Relaxed structures: I4/mmm Sr2ZnN2(001) on P-3m1 Sm2O2S(01-11)

4 cells of Sr2ZnN2(001) on 2 of Sm2O2S(01-11), with [010] along [2-1-10]; the film is strained by +1.3% and −2.1% in the plane and +0.3% along its normal. The learned potential PET-MAD placed the film on the substrate, for up to three pairs of terminations. DFT then relaxed up to 6 Å on each side of the interface, with the rest of the substrate held and the rest of the film rigid, and the same atoms of each slab alone.

The interface (32 N, 24 O, 12 S, 24 Sm, 32 Sr and 16 Zn atoms), relaxed in r2SCAN+rVV10:
140
Lattice="3.8919 0 0 0 15.0358 0 0 0 56" pbc="T T F"
O 0 3.267 7.331
O 1.946 10.785 7.331
Sm 1.944 2.297 7.872
S 1.947 7.441 7.872
Sm 3.89 9.815 7.872
S 0.002 14.959 7.872
Sm 3.891 5.283 8.262
Sm 1.945 12.801 8.262
O 1.946 4.319 8.938
O 0 11.837 8.938
O 1.948 1.729 10.029
O 0.002 9.246 10.029
Sm 0 0.71 10.678
Sm 1.946 8.228 10.678
S 3.89 6.01 10.91
S 1.944 13.528 10.91
Sm 1.947 3.784 11.077
Sm 0.002 11.302 11.077
O 0.002 2.792 11.733
O 1.948 10.31 11.733
O 0 0.251 12.883
O 1.946 7.769 12.883
Sm 0 6.726 13.617
Sm 1.946 14.244 13.617
S 1.946 4.533 13.774
S 0 12.051 13.774
Sm 0 2.341 13.931
Sm 1.946 9.858 13.931
O 1.946 1.298 14.665
O 0 8.816 14.665
O 0 6.258 15.895
O 1.946 13.775 15.895
Sm 1.946 5.215 16.629
Sm 0 12.733 16.629
S 0 3.022 16.787
S 1.946 10.54 16.787
Sm 1.946 0.83 16.944
Sm 0 8.347 16.944
O 1.946 7.305 17.678
O 0 14.823 17.678
O 1.978 4.75 18.897
O 3.86 12.267 18.898
Sm 0.029 3.713 19.629
Sm 1.916 11.229 19.632
S 1.946 1.516 19.802
S 0 9.034 19.806
Sm 1.99 6.824 19.96
Sm 3.848 14.341 19.959
O 0.056 5.791 20.697
O 1.89 13.309 20.698
O 0.062 3.199 21.861
O 1.885 10.716 21.865
Sm 1.947 2.197 22.578
Sm 3.891 9.715 22.587
S 3.803 0.024 22.787
S 2.035 7.539 22.786
Sm 0.191 5.304 22.993
Sm 1.754 12.823 22.992
O 2.122 4.247 23.505
O 3.716 11.769 23.506
Sr 3.256 0.139 25.613
Sr 2.572 7.654 25.612
Sr 2.517 3.978 25.817
N 0.546 5.716 25.798
N 0.692 9.349 25.843
Sr 3.319 11.501 25.817
N 1.396 13.237 25.799
N 1.241 1.833 25.851
Zn 0.73 5.822 27.615
Zn 0.886 9.457 27.647
Zn 1.209 13.342 27.616
Zn 1.049 1.941 27.654
N 0.95 5.803 29.424
N 0.986 13.321 29.425
N 0.955 2.04 29.47
N 0.981 9.557 29.464
Sr 2.948 0.154 29.654
Sr 2.904 3.904 29.653
Sr 2.881 7.671 29.652
Sr 2.924 11.421 29.651
Sr 0.968 2.034 31.986
Sr 0.968 5.793 31.986
Sr 0.968 9.552 31.986
Sr 0.968 13.311 31.986
N 2.914 0.154 32.187
N 2.914 3.913 32.187
N 2.914 7.672 32.187
N 2.914 11.431 32.187
Zn 2.914 0.155 34.014
Zn 2.914 3.914 34.014
Zn 2.914 7.673 34.014
Zn 2.914 11.432 34.014
N 2.914 0.154 35.842
N 2.914 3.913 35.842
N 2.914 7.673 35.842
N 2.914 11.431 35.842
Sr 0.968 2.034 36.043
Sr 0.968 5.793 36.043
Sr 0.968 9.552 36.043
Sr 0.968 13.311 36.043
Sr 2.914 0.155 38.397
Sr 2.914 3.914 38.397
Sr 2.914 7.673 38.397
Sr 2.914 11.432 38.397
N 0.968 2.034 38.598
N 0.968 5.793 38.598
N 0.968 9.552 38.598
N 0.968 13.311 38.598
Zn 0.968 2.034 40.426
Zn 0.968 5.793 40.426
Zn 0.968 9.552 40.426
Zn 0.968 13.311 40.426
N 0.968 2.034 42.254
N 0.968 5.793 42.254
N 0.968 9.552 42.254
N 0.968 13.311 42.254
Sr 2.914 0.155 42.455
Sr 2.914 3.914 42.455
Sr 2.914 7.673 42.455
Sr 2.914 11.432 42.455
Sr 0.965 2.034 44.803
Sr 0.965 5.793 44.803
Sr 0.965 9.552 44.803
Sr 0.965 13.311 44.803
N 2.913 0.154 44.987
N 2.913 3.913 44.987
N 2.913 7.672 44.987
N 2.913 11.431 44.987
Zn 2.916 0.156 46.811
Zn 2.916 3.915 46.811
Zn 2.916 7.674 46.811
Zn 2.916 11.433 46.811
N 2.917 0.154 48.632
N 2.917 3.913 48.632
N 2.917 7.672 48.632
N 2.917 11.431 48.632
Sr 0.973 2.036 48.927
Sr 0.973 5.795 48.927
Sr 0.973 9.554 48.927
Sr 0.973 13.313 48.927

The strained slab of I4/mmm Sr2ZnN2(001) alone (32 N, 32 Sr and 16 Zn atoms), relaxed in r2SCAN+rVV10:
80
Lattice="3.8919 0 0 0 15.0358 0 0 0 38.4" pbc="T T F"
Sr 2.915 0.151 7.538
Sr 2.918 3.91 7.539
Sr 2.915 7.669 7.538
Sr 2.915 11.428 7.539
N 0.967 2.028 7.775
N 0.964 5.787 7.775
N 0.965 9.546 7.775
N 0.965 13.305 7.775
Zn 0.969 2.033 9.599
Zn 0.969 5.793 9.599
Zn 0.969 9.551 9.599
Zn 0.969 13.31 9.599
N 0.97 2.036 11.421
N 0.971 5.796 11.421
N 0.97 9.554 11.421
N 0.97 13.313 11.421
Sr 2.917 0.156 11.627
Sr 2.917 3.916 11.627
Sr 2.917 7.675 11.627
Sr 2.917 11.433 11.627
Sr 0.971 2.037 13.964
Sr 0.971 5.796 13.964
Sr 0.971 9.555 13.964
Sr 0.971 13.314 13.964
N 2.917 0.157 14.165
N 2.917 3.916 14.165
N 2.917 7.675 14.165
N 2.917 11.434 14.165
Zn 2.917 0.158 15.993
Zn 2.917 3.917 15.993
Zn 2.917 7.676 15.993
Zn 2.917 11.435 15.993
N 2.917 0.157 17.82
N 2.917 3.916 17.82
N 2.917 7.675 17.82
N 2.917 11.434 17.82
Sr 0.971 2.037 18.022
Sr 0.971 5.796 18.022
Sr 0.971 9.555 18.022
Sr 0.971 13.314 18.022
Sr 2.917 0.157 20.376
Sr 2.917 3.916 20.376
Sr 2.917 7.675 20.376
Sr 2.917 11.434 20.376
N 0.971 2.037 20.577
N 0.971 5.796 20.577
N 0.971 9.555 20.577
N 0.971 13.314 20.577
Zn 0.971 2.037 22.404
Zn 0.971 5.796 22.404
Zn 0.971 9.555 22.404
Zn 0.971 13.314 22.404
N 0.971 2.037 24.232
N 0.971 5.796 24.232
N 0.971 9.555 24.232
N 0.971 13.314 24.232
Sr 2.917 0.158 24.433
Sr 2.917 3.917 24.433
Sr 2.917 7.675 24.433
Sr 2.917 11.434 24.433
Sr 0.968 2.037 26.781
Sr 0.968 5.796 26.781
Sr 0.968 9.555 26.781
Sr 0.968 13.314 26.781
N 2.916 0.157 26.966
N 2.916 3.916 26.966
N 2.916 7.675 26.966
N 2.916 11.434 26.966
Zn 2.919 0.159 28.79
Zn 2.919 3.918 28.79
Zn 2.919 7.677 28.79
Zn 2.919 11.436 28.79
N 2.92 0.157 30.61
N 2.92 3.916 30.61
N 2.92 7.675 30.61
N 2.92 11.434 30.61
Sr 0.976 2.039 30.905
Sr 0.976 5.798 30.905
Sr 0.976 9.557 30.905
Sr 0.976 13.316 30.905
